Relaxed crystal structures

KSO2Cl (P21), relaxed in r2SCAN:
{"group": "P2_1", "cell": {"a": 4.787, "b": 6.612, "c": 7.737, "beta": 109.36}, "sites": [["K", "2a", 0.14, 0, 0.2818], ["S", "2a", 0.3951, 0.1101, 0.8861], ["Cl", "2a", 0.3267, 0.8117, 0.6743], ["O", "2a", 0.1182, 0.103, 0.9265], ["O", "2a", 0.4007, 0.2754, 0.762]]}

KBrO3 (R3m), relaxed in r2SCAN:
{"group": "R3m", "cell": {"a": 5.952, "c": 8.271}, "sites": [["K", "3a", 0, 0, 0.51], ["Br", "3a", 0, 0, 0.0183], ["O", "9b", -0.1469, 0.1469, 0.102]]}

KBiHf2O6 (R3), relaxed in r2SCAN:
{"group": "R3", "cell": {"a": 5.799, "c": 14.492}, "sites": [["Bi", "3a", 0, 0, 0.302], ["K", "3a", 0, 0, 0.7663], ["Hf", "3a", 0, 0, 0.0078], ["Hf", "3a", 0, 0, 0.519], ["O", "9b", 0.4335, 0.0017, 0.2566], ["O", "9b", 0.5474, 0.0228, 0.7462]]}

KBiZr2O6 (R3), relaxed in r2SCAN:
{"group": "R3", "cell": {"a": 5.838, "c": 14.607}, "sites": [["Bi", "3a", 0, 0, 0.304], ["K", "3a", 0, 0, 0.7679], ["Zr", "3a", 0, 0, 0.009], ["Zr", "3a", 0, 0, 0.5209], ["O", "9b", 0.4298, 0.0018, 0.2569], ["O", "9b", 0.5506, 0.0239, 0.7459]]}

KHf2SbO6 (R3m), relaxed in r2SCAN:
{"group": "R3m", "cell": {"a": 5.86, "c": 14.767}, "sites": [["K", "3a", 0, 0, 0], ["Hf", "3a", 0, 0, 0.2343], ["Hf", "3a", 0, 0, 0.7567], ["Sb", "3a", 0, 0, 0.552], ["O", "9b", 0.1686, 0.8314, 0.8219], ["O", "9b", 0.1819, 0.8181, 0.3084]]}

KLaHf2O6 (R3), relaxed in r2SCAN:
{"group": "R3", "cell": {"a": 5.789, "c": 14.226}, "sites": [["La", "3a", 0, 0, 0.302], ["K", "3a", 0, 0, 0.7898], ["Hf", "3a", 0, 0, 0.0387], ["Hf", "3a", 0, 0, 0.5389], ["O", "9b", 0.4176, 0.001, 0.2852], ["O", "9b", 0.5457, 0.0095, 0.7814]]}

KLaHf2O6 (Cm), relaxed in r2SCAN:
{"group": "Cm", "cell": {"a": 8.142, "b": 8.105, "c": 5.795, "beta": 134.34}, "sites": [["K", "2a", 0, 0, 0], ["La", "2a", 0.4865, 0, 0.0031], ["Hf", "4b", 0.0014, 0.2494, 0.5027], ["O", "2a", 0.0523, 0, 0.5017], ["O", "2a", 0.4905, 0, 0.5866], ["O", "4b", 0.2345, 0.3023, 0.463], ["O", "4b", 0.2657, 0.222, 0.0032]]}

KLaZr2O6 (Cm), relaxed in r2SCAN:
{"group": "Cm", "cell": {"a": 8.194, "b": 8.148, "c": 5.83, "beta": 134.27}, "sites": [["K", "2a", 0, 0, 0], ["La", "2a", 0.485, 0, 0.0038], ["Zr", "4b", 0.0016, 0.2492, 0.5036], ["O", "2a", 0.0561, 0, 0.5023], ["O", "2a", 0.493, 0, 0.5948], ["O", "4b", 0.2346, 0.3048, 0.4613], ["O", "4b", 0.2684, 0.2192, 0.0043]]}

KBiHf2O6 (Cm), relaxed in r2SCAN:
{"group": "Cm", "cell": {"a": 8.164, "b": 8.099, "c": 5.813, "beta": 134.24}, "sites": [["K", "2a", 0, 0, 0], ["Bi", "2a", 0.4477, 0, -0.027], ["Hf", "4b", 0.0045, 0.253, 0.5063], ["O", "2a", 0.0699, 0, 0.5152], ["O", "2a", 0.5128, 0, 0.6041], ["O", "4b", 0.2509, 0.2937, 0.483], ["O", "4b", 0.282, 0.2077, 0.0123]]}

KAcZr2O6 (Cm), relaxed in r2SCAN:
{"group": "Cm", "cell": {"a": 8.258, "b": 8.234, "c": 5.883, "beta": 134.51}, "sites": [["K", "2a", 0, 0, 0], ["Ac", "2a", 0.4919, 0, 0.002], ["Zr", "4b", 0.0007, 0.2496, 0.5015], ["O", "2a", 0.0457, 0, 0.501], ["O", "2a", 0.488, 0, 0.5662], ["O", "4b", 0.2377, 0.2954, 0.4704], ["O", "4b", 0.2614, 0.2289, 0.0018]]}

KAcZr2O6 (Cm), relaxed in PBEsol:
{"group": "Cm", "cell": {"a": 8.212, "b": 8.184, "c": 5.854, "beta": 134.46}, "sites": [["K", "2a", 0, 0, 0], ["Ac", "2a", 0.4908, 0, 0.0022], ["Zr", "4b", 0.001, 0.2496, 0.5018], ["O", "2a", 0.0497, 0, 0.5026], ["O", "2a", 0.4886, 0, 0.57], ["O", "4b", 0.2375, 0.2976, 0.4689], ["O", "4b", 0.2629, 0.2277, 0.0022]]}
